Relaxed surfaces of ZrSr2Cu3ZnK (P3m1)

Miller indices refer to the conventional cell with roughly a = 4.3 Å, c = 14.8 Å. A slab's termination, or an adsorbate's site, needn't be the most stable one. Unless it was free, the lattice is the bulk crystal's, which may come from another functional.

A (0001) slab (3 Cu, 1 K, 2 Sr, 1 Zn and 1 Zr atoms), relaxed in r2SCAN+rVV10 with the first 4 atoms held:
8
Lattice="4.3175 0 0 -2.1587 3.739 0 0 0 26.3852" pbc="T T F"
Sr 0 0 11.734
Cu 2.159 1.246 13.825
Cu 0 2.493 13.827
Zr 0 0 15.141
K 2.159 1.246 7.887
Zn 2.159 1.246 16.514
Cu 0 2.493 16.472
Sr 0 0 18.589

A (11-20) slab (15 Cu, 5 K, 10 Sr, 5 Zn and 5 Zr atoms), relaxed in r2SCAN+rVV10 with the first 8 atoms held:
40
Lattice="7.478 0 0 0 14.7969 0 0 0 24.1949" pbc="T T F"
Zr 0 0.014 12.097
Cu 2.493 1.32 12.097
Zn 4.985 1.369 12.097
Sr 0 3.478 12.097
K 4.985 7.45 12.097
Sr 0 11.404 12.097
Cu 2.493 13.497 12.097
Cu 4.985 13.495 12.097
K 4.689 7.435 7.319
Zn 4.986 1.24 7.697
Sr 0.047 3.391 7.674
Cu 2.525 1.246 7.896
Sr 0.022 11.372 7.864
Cu 2.531 13.539 7.888
Cu 4.997 13.521 7.884
Zr 0.026 14.784 7.989
K 1.055 7.389 9.813
Cu 6.234 1.348 9.931
Sr 3.801 3.506 9.87
Zn 1.248 1.448 9.966
Sr 3.751 11.345 9.961
Cu 1.243 13.458 9.969
Cu 6.241 13.454 9.968
Zr 3.747 14.786 9.998
Zn 1.248 1.448 14.229
Sr 3.751 11.345 14.234
Cu 1.243 13.458 14.226
Cu 6.241 13.454 14.227
Zr 3.747 14.786 14.197
Cu 6.234 1.348 14.263
Sr 3.801 3.506 14.325
K 1.055 7.389 14.382
Zr 0.026 14.784 16.206
Cu 2.525 1.246 16.299
Sr 0.022 11.372 16.331
Cu 2.531 13.539 16.307
Cu 4.997 13.521 16.311
Zn 4.986 1.24 16.498
Sr 0.047 3.391 16.521
K 4.689 7.435 16.875

A (0001) slab (3 Cu, 1 K, 2 Sr, 1 Zn and 1 Zr atoms), relaxed in r2SCAN+rVV10 with the first 4 atoms held:
8
Lattice="4.3175 0 0 -2.1587 3.739 0 0 0 26.4025" pbc="T T F"
Zr 0 0 11.187
Zn 2.159 1.246 12.542
Cu 0 2.493 12.492
Sr 0 0 14.651
Sr 0 0 7.81
Cu 2.159 1.246 9.845
Cu 0 2.493 9.848
K 2.159 1.246 18.543

A (11-23) slab (18 Cu, 6 K, 12 Sr, 6 Zn and 6 Zr atoms), relaxed in r2SCAN+rVV10 with the first 17 atoms held:
48
Lattice="7.478 0 0 3.739 16.152 0 0 0 28.2029" pbc="T T F"
K 1.246 4.228 12.127
Sr 3.739 15.876 12.512
Cu 2.493 10.633 12.574
Cu 4.985 10.632 12.574
Zr 7.478 11.837 13.101
Cu 9.971 13.033 13.625
Zn 4.985 13.078 13.644
Sr 3.739 7.851 13.713
K 4.985 3.362 14.105
Sr 7.478 15.011 14.49
Cu 6.232 9.768 14.552
Cu 8.724 9.766 14.551
Zr 3.739 10.972 15.079
Cu 6.232 12.168 15.602
Zn 8.724 12.213 15.622
Sr 7.478 6.985 15.69
K 1.246 2.497 16.083
K 8.74 6.084 7.826
Sr 7.463 10.355 7.898
Cu 4.983 12.327 8.727
Cu 10.006 12.328 8.739
Zr 7.495 13.431 9.341
Zn 4.976 14.709 9.552
Cu 9.998 14.633 9.747
Sr 3.727 9.508 9.794
K 5.02 5.184 10.033
Sr 3.75 0.561 10.407
Cu 6.237 11.419 10.613
Cu 8.714 11.421 10.615
Zr 3.749 12.662 11.147
Cu 6.227 13.911 11.655
Zn 8.71 13.992 11.725
Sr 7.487 8.657 11.76
Cu 2.501 8.903 16.496
Cu 4.982 8.901 16.499
Sr 3.729 14.211 16.454
Zr 7.485 10.124 17.015
Sr 3.762 6.149 17.58
Cu 9.962 11.357 17.597
Zn 4.965 11.467 17.592
Cu 8.734 8.129 18.443
Cu 6.278 8.169 18.452
Sr 7.505 13.28 18.462
K 5.045 1.414 18.578
Zr 3.755 9.344 18.845
Cu 6.241 10.487 19.427
Zn 8.698 10.353 19.616
Sr 3.714 12.333 20.413

A (11-22) slab (15 Cu, 5 K, 10 Sr, 5 Zn and 5 Zr atoms), relaxed in r2SCAN+rVV10 with the first 14 atoms held:
40
Lattice="7.478 0 0 0 15.4139 0 0 0 25.7738" pbc="T T F"
Zn 1.246 14.914 11.186
Cu 6.232 14.867 11.172
Sr 3.739 1.525 11.777
Sr 0 9.738 11.925
Cu 2.493 11.747 12.511
Cu 4.985 11.745 12.51
K 1.246 5.338 12.889
Zr 0 13.009 12.879
Cu 2.493 14.262 13.245
Zn 4.985 14.309 13.258
Sr 0 0.92 13.849
Sr 3.739 9.134 13.997
Cu 1.246 11.141 14.583
Cu 6.232 11.142 14.583
Sr 7.462 10.859 7.872
K 1.256 6.579 8.361
Cu 2.507 12.913 8.474
Cu 4.969 12.925 8.471
Zr 0.007 14.096 8.891
Zn 4.983 15.398 9.02
Cu 2.527 15.319 9.167
Sr 0.041 2.055 9.605
Sr 3.719 10.256 9.889
Cu 6.232 12.276 10.443
Cu 1.228 12.284 10.454
K 5.002 5.942 10.684
Zr 3.75 13.546 10.849
Zr 3.747 12.423 14.906
K 4.905 4.714 15.105
Cu 6.23 13.71 15.346
Zn 1.242 13.794 15.326
Sr 3.778 0.338 15.991
Sr 0.024 8.538 16.004
Cu 2.53 10.647 16.598
Cu 4.99 10.625 16.593
Zr 0.022 11.869 16.857
Cu 2.516 13.057 17.272
K 1.107 3.964 17.425
Zn 4.977 12.989 17.461
Sr 0.033 15.02 18.065

A (21-35) slab (27 Cu, 9 K, 18 Sr, 9 Zn and 9 Zr atoms), relaxed in r2SCAN+rVV10 with the first 31 atoms held:
72
Lattice="11.4229 0 0 -2.4478 16.3975 0 0 0 28.723" pbc="T T F"
K 0 3.881 12.027
Zn 0.816 13.573 11.957
Sr 7.343 15.882 12.016
Cu 8.159 10.554 12.082
Cu 5.711 13.122 12.786
Sr 6.527 7.855 12.881
Cu 1.632 10.149 12.933
Zr -0.816 11.538 13.074
Zn 8.159 12.964 13.233
K 7.343 3.272 13.303
Sr 3.264 15.273 13.291
Cu 4.08 9.945 13.357
Cu 1.632 12.513 14.062
Sr 2.448 7.246 14.156
Cu 8.975 9.54 14.208
Zr 6.527 10.929 14.349
Zn 4.08 12.355 14.508
K 3.264 2.663 14.578
Cu 0 9.336 14.632
Sr -0.816 14.664 14.567
Cu 8.975 11.904 15.337
Sr 9.791 6.637 15.432
Cu 4.896 8.931 15.483
Zr 2.448 10.32 15.624
Zn 0 11.746 15.783
Sr 6.527 14.055 15.842
K 10.607 2.054 15.853
Cu 7.343 8.727 15.908
Cu 4.896 11.295 16.612
Sr 5.711 6.028 16.707
Cu 0.816 8.322 16.758
K 1.043 5.814 7.885
Sr -0.035 10.147 7.889
Cu 8.999 12.332 8.372
K 8.147 5.364 9.089
Sr 7.279 9.671 9.085
Cu 2.427 11.923 9.22
Zn 8.954 14.664 9.233
Zr -0.099 13.193 9.44
Cu 4.861 11.792 9.637
Cu 2.477 14.17 10.266
Sr 3.25 9.008 10.37
Cu -1.639 11.225 10.393
Sr 2.489 0.057 10.633
Zr 7.454 12.688 10.607
Zn 4.941 14.098 10.561
K 4.155 4.553 10.695
Cu 0.794 11.06 10.812
Cu -1.637 13.767 11.531
Sr -0.841 8.382 11.631
Cu 5.725 10.735 11.663
Zr 3.26 12.106 11.815
Zr 9.815 9.727 16.87
Cu 3.259 8.068 17.106
Zn 7.321 11.177 17.051
Sr 2.428 13.528 17.098
K 6.594 1.314 17.593
Sr 1.626 5.429 17.93
Cu 0.81 10.764 17.914
Cu 8.183 7.833 18.004
Zr 5.604 9.145 18.072
Zn 3.261 10.716 18.336
Cu -0.813 7.614 18.431
Sr -1.621 12.799 18.416
K 2.204 0.579 18.901
Cu 8.167 10.055 19.04
Zr 1.723 8.627 19.228
Cu 4.049 7.238 19.264
Zn -0.858 9.789 19.629
Sr 5.763 12.144 19.727
Cu 4.048 9.478 20.306
Sr 1.597 11.552 20.954

A (21-35) slab (39 Cu, 13 K, 26 Sr, 13 Zn and 13 Zr atoms), relaxed in r2SCAN+rVV10 with the first 31 atoms held:
104
Lattice="11.4229 0 0 -2.4478 16.3975 0 0 0 33.8241" pbc="T T F"
Zn 4.08 12.355 14.508
K 3.264 2.663 14.578
Cu 0 9.336 14.632
Sr -0.816 14.664 14.567
Cu 8.975 11.904 15.337
Sr 9.791 6.637 15.432
Cu 4.896 8.931 15.483
Zr 2.448 10.32 15.624
Zn 0 11.746 15.783
Sr 6.527 14.055 15.842
K 10.607 2.054 15.853
Cu 7.343 8.727 15.908
Cu 4.896 11.295 16.612
Sr 5.711 6.028 16.707
Cu 0.816 8.322 16.758
Zr 9.791 9.711 16.9
K 6.527 1.445 17.128
Zn 7.343 11.137 17.059
Sr 2.448 13.446 17.117
Cu 3.264 8.118 17.183
Cu 0.816 10.686 17.887
Sr 1.632 5.419 17.982
Cu 8.159 7.713 18.034
Zr 5.711 9.102 18.175
Zn 3.264 10.528 18.334
K 2.448 0.836 18.404
Sr -1.632 12.837 18.392
Cu -0.816 7.509 18.458
Cu 8.159 10.077 19.163
Sr 8.975 4.81 19.257
Cu 4.08 7.104 19.309
K 1.165 5.765 7.785
Sr -0.015 10.069 7.87
Cu 9.018 12.21 8.416
K 8.22 5.282 9.017
Sr 7.263 9.56 9.084
Cu 2.443 11.833 9.25
Zn 8.963 14.52 9.246
Zr -0.074 13.073 9.532
Cu 4.87 11.69 9.652
Cu 2.469 14.101 10.287
Sr 3.25 8.918 10.39
Cu -1.643 11.069 10.392
Sr 2.52 0.003 10.528
Zn 4.952 13.989 10.517
K 4.22 4.489 10.677
Zr 7.473 12.55 10.704
Cu 0.802 10.931 10.816
Sr -0.827 8.283 11.639
Cu -1.639 13.75 11.56
Cu 5.703 10.639 11.667
Zr 3.238 12.039 11.834
Sr 7.357 15.851 11.849
K 0.085 3.865 11.893
Zn 0.811 13.605 12.042
Cu 8.137 10.359 12.093
Cu 5.714 13.099 12.773
Sr 6.526 7.765 12.913
Cu 1.624 10.06 12.953
Zr -0.843 11.476 13.015
K 7.428 3.277 13.231
Sr 3.329 15.286 13.194
Zn 8.161 13.005 13.298
Cu 4.061 9.876 13.366
Cu 1.629 12.513 14.086
Sr 2.446 7.203 14.201
Cu 8.989 9.49 14.222
Zr 6.531 10.903 14.309
Zr 1.62 8.49 19.47
Zn -0.828 9.951 19.616
Cu 6.531 6.896 19.693
Sr 5.694 12.259 19.668
K 9.867 0.099 19.948
Cu 4.084 9.516 20.445
Sr 4.884 4.183 20.504
Cu 0.011 6.482 20.528
Zr 8.978 7.876 20.76
Zn 6.533 9.374 20.878
Sr 1.63 11.684 20.935
Cu 2.439 6.302 21.002
K 3.246 15.964 21.127
Cu 0 9.022 21.736
Sr 0.885 3.601 21.84
Cu 7.337 5.841 21.764
Zr 4.917 7.307 21.934
Zn 2.429 8.805 22.149
Cu 9.798 5.587 22.153
Sr 8.933 11.158 22.189
K -0.701 15.287 22.887
Cu 7.326 8.392 23.002
Sr 8.168 2.989 23.066
Cu 3.298 5.445 23.104
Zr 0.677 6.796 23.094
Cu 5.729 5.186 23.471
Zn 9.782 8.398 23.453
Sr 4.897 10.392 23.514
Cu 3.25 7.655 24.119
Zr 8.252 6.247 24.214
K 6.286 14.522 24.172
Cu 10.591 4.864 24.329
Zn 5.654 7.361 24.682
Sr 0.88 9.765 24.842
Cu -0.859 7.09 25.36
Sr 8.083 9.108 26.072

A (22-43) slab (30 Cu, 10 K, 20 Sr, 10 Zn and 10 Zr atoms), relaxed in r2SCAN+rVV10 with the first 31 atoms held:
80
Lattice="7.478 0 0 3.739 30.2941 0 0 0 26.5185" pbc="T T F"
Sr 3.739 17.391 11.358
Cu 4.985 27.638 11.39
Cu 9.971 27.639 11.391
Zr 7.478 28.923 11.672
Sr 7.478 10.217 11.998
Zn 4.985 30.247 11.961
Cu 9.971 30.199 11.951
K 8.724 21.271 12.207
Sr 3.739 2.013 12.412
Cu 2.493 12.262 12.445
Cu 4.985 12.26 12.445
Zr 7.478 13.545 12.726
Cu 2.493 14.821 13.005
Zn 4.985 14.869 13.016
Sr 3.739 25.134 13.052
K 1.246 5.893 13.261
Sr 7.478 16.929 13.466
Cu 6.232 27.178 13.499
Cu 8.724 27.176 13.499
Zr 3.739 28.462 13.78
Sr 3.739 9.756 14.106
Cu 6.232 29.737 14.059
Zn 8.724 29.786 14.07
K 4.985 20.809 14.316
Sr 7.478 1.552 14.521
Cu 6.232 11.8 14.554
Cu 8.724 11.798 14.553
Zr 3.739 13.084 14.835
Cu 6.232 14.359 15.114
Zn 8.724 14.408 15.124
Sr 7.478 24.672 15.161
K 8.319 22.734 7.568
Sr 7.467 11.098 7.877
Cu 2.512 13.186 8.344
Cu 4.977 13.191 8.341
K 1.237 6.848 8.655
Zr 7.492 14.399 8.696
Zn 4.977 15.692 8.717
Cu 2.517 15.633 8.892
Sr 3.791 26.001 8.926
Sr 7.517 17.819 9.159
Cu 6.266 28.131 9.357
Cu 8.728 28.101 9.354
Zn 4.984 0.319 9.732
Zr 3.75 29.32 9.705
Cu 2.516 0.282 9.906
Sr 3.721 10.612 9.928
K 4.76 21.635 9.866
Sr 7.508 2.421 10.229
Cu 6.231 12.668 10.351
Cu 8.708 12.678 10.361
Zr 3.741 13.959 10.667
Cu 6.228 15.304 10.899
Zn 8.713 15.388 10.949
K 4.991 6.358 11.028
Sr 7.489 25.554 10.977
K 4.894 5.413 15.517
Sr 3.765 16.48 15.632
Cu 4.98 26.71 15.575
Cu 9.98 26.703 15.574
Zr 7.484 28.007 15.835
Sr 7.5 9.276 16.133
Cu 9.967 29.317 16.188
Zn 4.98 29.406 16.167
Cu 2.519 11.411 16.609
Cu 4.985 11.394 16.6
Sr 3.777 1.107 16.703
Zr 7.489 12.642 16.799
K 8.53 20.301 16.841
Cu 2.514 13.866 17.136
Sr 3.767 24.211 17.17
Zn 4.98 13.826 17.308
Cu 6.268 26.343 17.629
Cu 8.736 26.312 17.622
Sr 7.508 15.889 17.732
Zr 3.759 27.565 17.803
K 1.091 4.812 17.893
Cu 6.251 28.791 18.154
Zn 8.713 28.726 18.343
Sr 7.505 0.5 18.82

A (11-21) slab (15 Cu, 5 K, 10 Sr, 5 Zn and 5 Zr atoms), relaxed in r2SCAN+rVV10 with the first 14 atoms held:
40
Lattice="7.478 0 0 3.739 14.9535 0 0 0 25.6697" pbc="T T F"
Sr 7.478 2.818 10.908
K 4.985 6.748 11.481
Sr 7.478 10.661 12.052
Cu 4.985 12.73 12.354
Cu 9.971 12.732 12.354
Zr 7.478 14.032 12.544
Zn 1.246 0.42 12.74
Cu 6.232 0.371 12.733
Sr 3.739 2.507 13.044
K 8.724 6.437 13.617
Sr 3.739 10.35 14.188
Cu 6.232 12.42 14.49
Cu 8.724 12.419 14.49
Zr 3.739 13.721 14.68
Sr 7.468 11.251 7.876
Cu 4.977 13.359 8.201
Cu 9.991 13.362 8.202
Zn 1.232 0.932 8.39
Zr 7.49 14.598 8.468
Cu 6.252 0.891 8.573
Sr 3.767 3.057 8.7
K 8.561 6.982 8.928
Sr 3.718 10.901 9.96
Cu 6.232 12.981 10.239
Cu 8.709 12.995 10.247
Zr 3.742 14.301 10.465
Cu 2.486 0.695 10.598
Zn 4.976 0.783 10.644
Cu 2.495 0.112 14.889
Zn 4.987 0.206 14.866
Sr 7.536 2.232 15.24
K 4.753 6.156 15.989
Sr 7.5 10.032 16.26
Cu 4.994 12.195 16.574
Cu 10.001 12.199 16.574
Zr 7.503 13.453 16.635
Cu 10.004 14.687 16.908
Zn 4.994 14.674 17.102
Sr 3.819 1.831 17.41
K 8.331 5.301 18.415

A (10-13) slab (12 Cu, 4 K, 8 Sr, 4 Zn and 4 Zr atoms), relaxed in r2SCAN+rVV10 with the first 14 atoms held:
32
Lattice="4.3175 0 0 2.1587 18.568 0 0 0 29.0521" pbc="T T F"
Cu 2.159 12.09 12.022
Sr 4.317 14.563 12.333
Zn 4.317 11.377 13.046
Zr 2.159 9.544 13.22
Cu 4.317 7.744 13.419
K 2.159 18.481 13.739
Sr 4.317 4.57 14.142
Cu 2.159 6.989 14.412
Cu 4.317 9.831 15.002
Sr 2.159 12.305 15.313
Zn 2.159 9.118 16.025
Zr 4.317 7.285 16.2
Cu 2.159 5.485 16.399
K 4.317 16.222 16.719
K 4.317 4.878 7.436
Sr 4.317 9.048 8.196
Cu 2.159 11.448 8.609
Zn 2.159 13.501 9.925
Cu 2.159 9.882 10.441
Zr 4.317 11.634 10.367
K 2.159 2.231 10.608
Sr 2.159 6.766 11.163
Cu 4.317 9.152 11.415
Sr 2.159 2.32 17.155
Cu 4.317 4.733 17.328
Cu 2.159 7.72 18.051
Sr 4.317 10.158 18.297
Zr 2.159 5.208 19.011
Zn 4.317 7.071 19.034
Cu 4.317 3.458 19.355
Cu 4.317 5.396 20.776
Sr 2.159 7.71 21.347

A (22-41) slab (30 Cu, 10 K, 20 Sr, 10 Zn and 10 Zr atoms), relaxed in r2SCAN+rVV10 with the first 32 atoms held:
80
Lattice="7.478 0 0 3.739 29.6724 0 0 0 26.0373" pbc="T T F"
Sr 3.739 25.974 11.01
Cu 6.232 28.061 11.162
Cu 8.724 28.06 11.162
Zr 3.739 29.372 11.257
Cu 2.493 1.002 11.352
Zn 4.985 1.051 11.356
Sr 7.478 3.155 11.509
K 4.985 7.116 11.798
Sr 7.478 11.06 12.086
Cu 2.493 13.147 12.238
Cu 4.985 13.145 12.238
Zr 7.478 14.457 12.334
Cu 2.493 15.76 12.429
Zn 4.985 15.809 12.432
Sr 7.478 17.912 12.586
K 4.985 21.874 12.875
Sr 7.478 25.817 13.163
Cu 4.985 27.903 13.315
Cu 9.971 27.904 13.315
Zr 7.478 29.215 13.41
Cu 6.232 0.845 13.505
Zn 1.246 0.894 13.509
Sr 3.739 2.998 13.662
K 1.246 6.959 13.951
Sr 3.739 10.903 14.239
Cu 6.232 12.99 14.391
Cu 8.724 12.988 14.391
Zr 3.739 14.3 14.487
Cu 6.232 15.603 14.582
Zn 8.724 15.652 14.585
Sr 3.739 17.755 14.739
K 8.724 21.716 15.028
Sr 7.472 11.355 7.88
Cu 4.985 13.481 8.05
Zn 4.984 16.005 8.039
Cu 2.52 13.484 8.054
K 4.688 22.225 8.101
Zr 7.501 14.737 8.236
Cu 2.524 15.989 8.236
Sr 7.522 18.151 8.167
Sr 7.487 26.11 8.934
Zn 1.243 1.129 9.102
Cu 4.983 28.261 9.079
Cu 9.993 28.271 9.076
K 1.083 7.169 9.239
Cu 6.255 1.099 9.274
Sr 3.776 3.246 9.308
Zr 7.486 29.502 9.253
Sr 3.721 11.156 9.982
Cu 6.233 13.251 10.112
Cu 8.714 13.263 10.119
Zr 3.744 14.592 10.238
Cu 6.233 15.942 10.275
Zn 8.725 16.046 10.315
Sr 3.799 18.107 10.355
K 8.527 21.988 10.55
Sr 3.761 25.612 15.286
Cu 6.242 27.711 15.434
Cu 8.726 27.712 15.431
Zr 3.75 29.039 15.505
Zn 4.992 0.819 15.639
Cu 2.499 0.722 15.666
Sr 7.537 2.863 15.882
K 4.757 6.826 16.336
Sr 7.501 10.711 16.318
Cu 2.516 12.898 16.485
Cu 4.986 12.885 16.481
Zr 7.485 14.142 16.492
Cu 2.515 15.398 16.653
Zn 4.981 15.4 16.828
Sr 7.509 17.53 16.932
Sr 7.507 25.48 17.373
Cu 5 27.634 17.523
Cu 10.012 27.643 17.515
Zr 7.508 28.889 17.501
K 4.832 21.493 17.552
Cu 6.272 0.466 17.691
Zn 1.257 0.459 17.89
Sr 3.817 2.598 18.068
K 0.869 6.165 18.817

A (01-13) slab (12 Cu, 4 K, 8 Sr, 4 Zn and 4 Zr atoms), relaxed in r2SCAN+rVV10 with the first 16 atoms held:
32
Lattice="4.3175 0 0 -2.1587 18.568 0 0 0 30.0453" pbc="T T F"
Cu 0 0.468 12.654
Zr 2.159 2.27 12.852
Cu 0 4.063 13.057
K 0 11.96 13.326
Sr 0 7.289 13.739
Zn 2.159 4.856 14.02
Cu 0 1.976 14.639
Sr 0 18.123 14.91
Cu 2.159 2.727 15.634
Zr 0 4.529 15.832
Cu 2.159 6.322 16.036
K 2.159 14.219 16.306
Sr 2.159 9.548 16.719
Zn 0 7.114 17
Cu 2.159 4.234 17.619
Sr 0 1.814 17.89
Sr 0 2.761 7.794
Zn 2.159 0.259 8.142
Cu 0 16.967 9.714
Zr 0 0.168 10.041
Cu 2.159 1.944 10.029
Sr 2.159 5.106 10.738
Zn 0 2.732 11.004
Cu 0 18.304 11.71
Sr 2.159 15.901 11.94
Cu 0 4.906 18.624
Zr 2.159 6.667 18.71
Cu 0 8.428 19.013
K 0 16.672 19.401
Cu 0 6.483 20.446
Sr 2.159 4.076 20.866
K 0 0.565 22.568

A (10-10) slab (9 Cu, 3 K, 6 Sr, 3 Zn and 3 Zr atoms), relaxed in r2SCAN+rVV10 with the first 8 atoms held:
24
Lattice="4.3175 0 0 0 14.7969 0 0 0 25.5307" pbc="T T F"
Zn 2.159 1.369 11.519
K 2.159 7.45 11.519
Cu 2.159 13.495 11.519
Zr 0 0.014 12.765
Sr 0 3.478 12.765
Sr 0 11.404 12.765
Cu 2.159 1.32 14.012
Cu 2.159 13.497 14.012
K 0 7.427 7.56
Zn 0 1.176 7.706
Cu 0 13.547 7.897
Sr 2.159 3.445 8.978
Sr 2.159 11.369 9.055
Zr 2.159 14.779 9.169
Cu 0 1.349 10.265
Cu 0 13.449 10.314
Zn 0 1.435 15.213
Cu 0 13.427 15.211
K 0 7.395 15.497
Zr 2.159 14.776 16.342
Sr 2.159 11.389 16.48
Sr 2.159 3.41 16.668
Cu 0 1.17 17.628
Cu 0 13.558 17.614

A (20-25) slab (21 Cu, 7 K, 14 Sr, 7 Zn and 7 Zr atoms), relaxed in r2SCAN+rVV10 with the first 24 atoms held:
56
Lattice="4.3175 0 0 2.1587 35.0042 0 0 0 28.7174" pbc="T T F"
Zn 4.317 12.336 12.435
K 2.159 19.474 12.522
Sr 2.159 24.148 12.526
Cu 4.317 26.581 12.589
Zr 2.159 10.525 12.765
Cu 2.159 29.463 12.936
Sr 4.317 31.954 13.035
Cu 4.317 8.748 13.117
Zn 4.317 28.84 14.016
K 4.317 0.973 14.102
Sr 4.317 5.647 14.107
Cu 2.159 8.081 14.17
Zr 2.159 27.028 14.346
Cu 4.317 10.963 14.516
Sr 2.159 13.453 14.615
Cu 4.317 25.252 14.697
Zn 2.159 10.339 15.596
K 4.317 17.477 15.683
Sr 4.317 22.151 15.687
Cu 2.159 24.584 15.75
Zr 4.317 8.528 15.926
Cu 4.317 27.466 16.097
Sr 2.159 29.957 16.196
Cu 2.159 6.751 16.278
K 4.317 5.348 7.401
Sr 4.317 9.563 7.802
Cu 2.159 11.976 7.995
Zn 2.159 14.132 9.111
K 4.317 21.747 9.12
Sr 4.317 26.123 9.397
Cu 2.159 28.576 9.567
Zr 4.317 12.326 9.741
Cu 2.159 10.598 9.968
Zn 2.159 30.736 10.703
K 2.159 3.007 10.788
Sr 2.159 7.567 10.959
Cu 4.317 9.96 11
Sr 4.317 15.429 11.35
Zr 4.317 28.944 11.285
Cu 2.159 12.96 11.364
Cu 2.159 27.185 11.547
Zn 2.159 26.948 17.181
Sr 2.159 3.651 17.298
Cu 4.317 6.074 17.264
Zr 4.317 25.103 17.379
K 4.317 33.787 17.541
Cu 2.159 9.114 17.733
Sr 4.317 11.563 17.773
Cu 2.159 23.404 17.849
Zn 4.317 8.549 18.769
Zr 2.159 6.69 18.902
Cu 2.159 25.47 19.101
Cu 4.317 4.972 19.389
Sr 4.317 27.872 19.415
Cu 4.317 7.024 20.644
Sr 2.159 9.376 21.021
